Relaxed structures: W(110) on TiC(110) (rock salt structure)

The metal film is strained to fit the substrate, and the learned potential PET-MAD placed it. DFT then relaxed the substrate's upper half and the film's two nearest planes, with the rest of the film rigid.

The substrate's slab alone (36 C and 36 Ti atoms), relaxed in r2SCAN+rVV10:
72
Lattice="3.0553 4.3209 0 -12.2212 8.6417 0 0 0 27.4086" pbc="T T F"
C -3.056 2.162 5.5
C -0.001 2.162 5.5
C -9.167 6.483 5.5
C -6.112 6.483 5.5
C -3.056 6.483 5.5
C -9.167 10.804 5.5
Ti 0.001 0 5.62
Ti -6.11 4.321 5.62
Ti -3.055 4.321 5.62
Ti 0.001 4.321 5.62
Ti -9.165 8.641 5.62
Ti -6.11 8.641 5.62
Ti -1.528 2.16 6.975
Ti 1.527 2.16 6.975
C -4.583 4.321 6.951
C -1.527 4.321 6.951
C 1.528 4.321 6.951
Ti -7.638 6.481 6.975
Ti -4.583 6.481 6.975
Ti -1.528 6.481 6.975
C -10.693 8.642 6.951
C -7.638 8.642 6.951
C -4.583 8.642 6.951
Ti -7.638 10.802 6.975
Ti 0 0 8.559
C -3.055 2.16 8.559
C 0 2.16 8.559
Ti -6.111 4.321 8.559
Ti -3.055 4.321 8.559
Ti 0 4.321 8.559
C -9.166 6.481 8.559
C -6.111 6.481 8.559
C -3.055 6.481 8.559
Ti -9.166 8.642 8.559
Ti -6.111 8.642 8.559
C -9.166 10.802 8.559
Ti -1.536 2.183 10.003
Ti -7.646 6.475 10.019
Ti -4.575 6.459 10.003
Ti -1.528 6.481 10.015
Ti -10.686 10.809 10.018
Ti -7.639 10.802 10.021
C -4.594 4.318 10.058
C -1.516 4.324 10.058
C 1.538 4.341 10.056
C -10.674 8.648 10.064
C -7.658 8.635 10.065
C -4.593 8.622 10.057
Ti 2.996 4.361 11.494
Ti -9.168 8.642 11.47
Ti -6.052 8.601 11.493
Ti -0.005 4.34 11.632
Ti -3.05 8.621 11.631
C -6.132 10.752 11.604
C -9.146 10.852 11.596
C -3.034 2.164 11.681
C 0.068 2.165 11.705
Ti -3.055 4.321 11.655
C -6.181 6.476 11.708
C -3.076 6.477 11.681
Ti -1.47 2.202 12.98
Ti -7.799 6.32 13.032
Ti -4.64 6.437 12.98
Ti -1.527 6.481 12.981
Ti -7.643 10.809 13.026
Ti -10.533 10.956 13.03
C -4.631 4.332 13.089
C -1.478 4.309 13.09
C 1.732 4.277 13.121
C -4.785 8.682 13.121
C -9.56 8.126 13.714
C -8.811 9.195 13.72

The substrate's slab alone (36 C and 36 Ti atoms), relaxed in r2SCAN+rVV10:
72
Lattice="3.0553 4.3209 0 -12.2212 8.6417 0 0 0 27.4086" pbc="T T F"
C -3.056 2.162 5.5
C -0.001 2.162 5.5
C -9.167 6.483 5.5
C -6.112 6.483 5.5
C -3.056 6.483 5.5
C -9.167 10.804 5.5
Ti 0.001 0 5.62
Ti -6.11 4.321 5.62
Ti -3.055 4.321 5.62
Ti 0.001 4.321 5.62
Ti -9.165 8.641 5.62
Ti -6.11 8.641 5.62
Ti -1.528 2.16 6.975
Ti 1.527 2.16 6.975
C -4.583 4.321 6.951
C -1.527 4.321 6.951
C 1.528 4.321 6.951
Ti -7.638 6.481 6.975
Ti -4.583 6.481 6.975
Ti -1.528 6.481 6.975
C -10.693 8.642 6.951
C -7.638 8.642 6.951
C -4.583 8.642 6.951
Ti -7.638 10.802 6.975
Ti 0 0 8.559
C -3.055 2.16 8.559
C 0 2.16 8.559
Ti -6.111 4.321 8.559
Ti -3.055 4.321 8.559
Ti 0 4.321 8.559
C -9.166 6.481 8.559
C -6.111 6.481 8.559
C -3.055 6.481 8.559
Ti -9.166 8.642 8.559
Ti -6.111 8.642 8.559
C -9.166 10.802 8.559
Ti -1.527 2.16 10.003
Ti 1.528 2.16 10.003
C -4.583 4.321 10.026
C -1.527 4.321 10.026
C 1.528 4.321 10.026
Ti -7.638 6.481 10.003
Ti -4.583 6.481 10.003
Ti -1.527 6.481 10.003
C -10.693 8.642 10.026
C -7.638 8.642 10.026
C -4.583 8.642 10.026
Ti -7.638 10.802 10.003
Ti 0 0 11.626
C -3.055 2.161 11.639
C 0 2.16 11.639
Ti -6.111 4.321 11.626
Ti -3.055 4.321 11.626
Ti 0 4.321 11.626
C -9.166 6.481 11.639
C -6.11 6.481 11.639
C -3.055 6.481 11.639
Ti -9.166 8.642 11.626
Ti -6.111 8.642 11.626
C -9.166 10.802 11.639
Ti -1.527 2.16 12.959
Ti 1.528 2.16 12.959
Ti -7.638 6.481 12.959
Ti -4.583 6.481 12.959
Ti -1.527 6.481 12.959
Ti -7.638 10.802 12.959
C -4.583 4.321 13.075
C -1.527 4.321 13.075
C 1.528 4.321 13.075
C -10.693 8.642 13.075
C -7.638 8.642 13.075
C -4.583 8.642 13.075

The strained film alone (44 W atoms), relaxed in r2SCAN+rVV10:
44
Lattice="3.0553 4.3209 0 -12.2212 8.6417 0 0 0 27.4086" pbc="T T F"
W 0.8 2.832 15.517
W -1.7 4.01 15.517
W -4.2 5.189 15.517
W 1.078 5.581 15.517
W -6.7 6.367 15.517
W -1.422 6.76 15.517
W -9.199 7.545 15.517
W -3.922 7.938 15.517
W -11.699 8.724 15.517
W -6.422 9.117 15.517
W -8.922 10.295 15.517
W -0.587 2.047 17.657
W -3.087 3.225 17.657
W 2.19 3.618 17.657
W -5.587 4.403 17.657
W -0.309 4.796 17.657
W -2.809 5.975 17.657
W -5.309 7.153 17.657
W -7.809 8.332 17.657
W -10.309 9.51 17.657
W -5.031 9.903 17.657
W -7.531 11.081 17.657
W 0.802 2.832 19.889
W -1.698 4.011 19.889
W -4.198 5.189 19.889
W 1.08 5.582 19.889
W -6.697 6.367 19.889
W -1.42 6.76 19.889
W -9.197 7.546 19.889
W -3.92 7.939 19.889
W -11.697 8.724 19.889
W -6.42 9.117 19.889
W -8.919 10.296 19.889
W -0.587 2.047 22.124
W -3.087 3.225 22.124
W 2.191 3.618 22.124
W -5.586 4.403 22.124
W -0.309 4.796 22.124
W -2.809 5.975 22.124
W -5.309 7.153 22.124
W -7.808 8.331 22.124
W -10.308 9.51 22.124
W -5.031 9.903 22.124
W -7.531 11.081 22.124
